Relaxed structures: Fm-3m RbI(110) on Cmcm TlI(001)

3 cells of RbI(110) on 4 of TlI(001), with [1-1-2] along [100]; the film is strained by +2.5% and +1.4% in the plane and −1.3% along its normal. The learned potential PET-MAD placed the film on the substrate, for up to three pairs of terminations. DFT then relaxed up to 6 Å on each side of the interface, with the rest of the substrate held and the rest of the film rigid, and the same atoms of each slab alone.

The interface (49 I, 21 Rb and 28 Tl atoms), relaxed in r2SCAN+rVV10:
98
Lattice="-9.1852 0 0 0 -12.8522 0 0 0 48" pbc="T T F"
I -6.893 -11.327 6.866
I -2.3 -11.327 6.866
Tl -6.896 -7.903 6.938
Tl -2.304 -7.903 6.938
I -4.596 -4.901 6.866
I -0.004 -4.901 6.866
Tl -4.6 -1.477 6.938
Tl -0.007 -1.477 6.938
Tl -4.594 -11.545 9.452
Tl -0.001 -11.545 9.452
I -4.596 -8.234 9.482
I -0.003 -8.234 9.482
Tl -6.89 -5.119 9.452
Tl -2.298 -5.119 9.452
I -6.892 -1.808 9.482
I -2.3 -1.808 9.482
I -6.889 -11.101 12.158
I -2.296 -11.101 12.158
Tl -6.889 -7.779 12.158
Tl -2.296 -7.779 12.158
I -4.593 -4.674 12.158
I 0 -4.674 12.158
Tl -4.593 -1.353 12.158
Tl 0 -1.353 12.158
Tl -4.593 -11.499 14.765
Tl 0 -11.499 14.765
I -4.593 -8.178 14.765
I 0 -8.178 14.765
Tl -6.889 -5.073 14.765
Tl -2.296 -5.073 14.765
I -6.889 -1.752 14.765
I -2.296 -1.752 14.765
I -6.889 -11.101 17.373
I -2.296 -11.101 17.373
Tl -6.889 -7.779 17.373
Tl -2.296 -7.779 17.373
I -4.593 -4.674 17.373
I 0 -4.674 17.373
Tl -4.593 -1.353 17.373
Tl 0 -1.353 17.373
Tl -2.303 -4.969 19.929
Tl -4.619 -11.578 20.026
I -4.586 -8.217 20.013
I -0.018 -8.238 20
Tl -6.9 -5.051 19.999
I -6.879 -1.735 20.02
Tl -9.15 -11.583 20.072
I -2.222 -1.696 20.158
Tl -2.284 -7.615 22.322
I -4.587 -4.876 22.541
I -0.018 -4.862 22.549
Tl -4.524 -1.643 22.467
I -6.823 -11.204 22.591
Tl -6.825 -7.682 22.666
I -2.511 -11.126 22.827
Tl -0.328 -0.581 23.548
Rb -5.602 -12.821 25.718
I -2.567 -2.259 25.683
Rb -2.633 -9.114 25.936
I -5.714 -7.093 25.931
Rb -8.627 -4.679 25.959
I -8.868 -11.23 26.119
Rb -4.162 -4.632 28.191
I -1.14 -6.803 28.346
I -7.148 -2.421 28.282
I -4.178 -11.089 28.477
Rb -7.268 -9.008 28.466
Rb -1.145 -0.462 28.5
I -8.79 -11.093 30.969
Rb -2.666 -8.951 30.969
I -5.728 -6.809 30.969
Rb -8.79 -4.667 30.969
I -2.666 -2.525 30.969
Rb -5.728 -0.383 30.969
I -4.197 -11.093 33.52
Rb -7.259 -8.951 33.52
I -1.135 -6.809 33.52
Rb -4.197 -4.667 33.52
I -7.259 -2.525 33.52
Rb -1.135 -0.383 33.52
I -8.79 -11.093 36.072
Rb -2.666 -8.951 36.072
I -5.728 -6.809 36.072
Rb -8.79 -4.667 36.072
I -2.666 -2.525 36.072
Rb -5.728 -0.383 36.072
I -4.192 -11.094 38.675
Rb -7.248 -8.954 38.668
I -1.13 -6.81 38.675
Rb -4.187 -4.67 38.668
I -7.253 -2.526 38.675
Rb -1.125 -0.386 38.668
I -8.778 -11.095 41.134
Rb -2.654 -8.955 41.057
I -5.716 -6.811 41.134
Rb -8.777 -4.671 41.057
I -2.654 -2.527 41.134
Rb -5.715 -0.387 41.057

The strained slab of Fm-3m RbI(110) alone (21 I and 21 Rb atoms), relaxed in r2SCAN+rVV10:
42
Lattice="-9.1852 0 0 0 -12.8522 0 0 0 28.8" pbc="T T F"
I -8.771 -11.084 6.787
I -5.702 -6.847 6.783
I -2.649 -2.5 6.778
Rb -2.639 -8.986 6.874
Rb -8.765 -4.691 6.859
Rb -5.711 -0.362 6.867
Rb -4.19 -4.672 9.23
I -4.186 -11.101 9.285
Rb -7.249 -8.958 9.266
I -1.128 -6.81 9.261
I -7.25 -2.532 9.253
Rb -1.118 -0.397 9.256
I -8.79 -11.093 11.857
Rb -2.666 -8.951 11.857
I -5.728 -6.809 11.857
Rb -8.79 -4.667 11.857
I -2.666 -2.525 11.857
Rb -5.728 -0.383 11.857
I -4.197 -11.093 14.409
Rb -7.259 -8.951 14.409
I -1.135 -6.809 14.409
Rb -4.197 -4.667 14.409
I -7.259 -2.525 14.409
Rb -1.135 -0.383 14.409
I -8.79 -11.093 16.96
Rb -2.666 -8.951 16.96
I -5.728 -6.809 16.96
Rb -8.79 -4.667 16.96
I -2.666 -2.525 16.96
Rb -5.728 -0.383 16.96
I -4.192 -11.094 19.563
Rb -7.248 -8.954 19.556
I -1.13 -6.81 19.563
Rb -4.187 -4.67 19.556
I -7.253 -2.526 19.563
Rb -1.125 -0.386 19.556
Rb -2.654 -8.955 21.945
Rb -8.777 -4.671 21.945
Rb -5.715 -0.387 21.945
I -8.778 -11.095 22.022
I -5.716 -6.811 22.022
I -2.654 -2.527 22.022
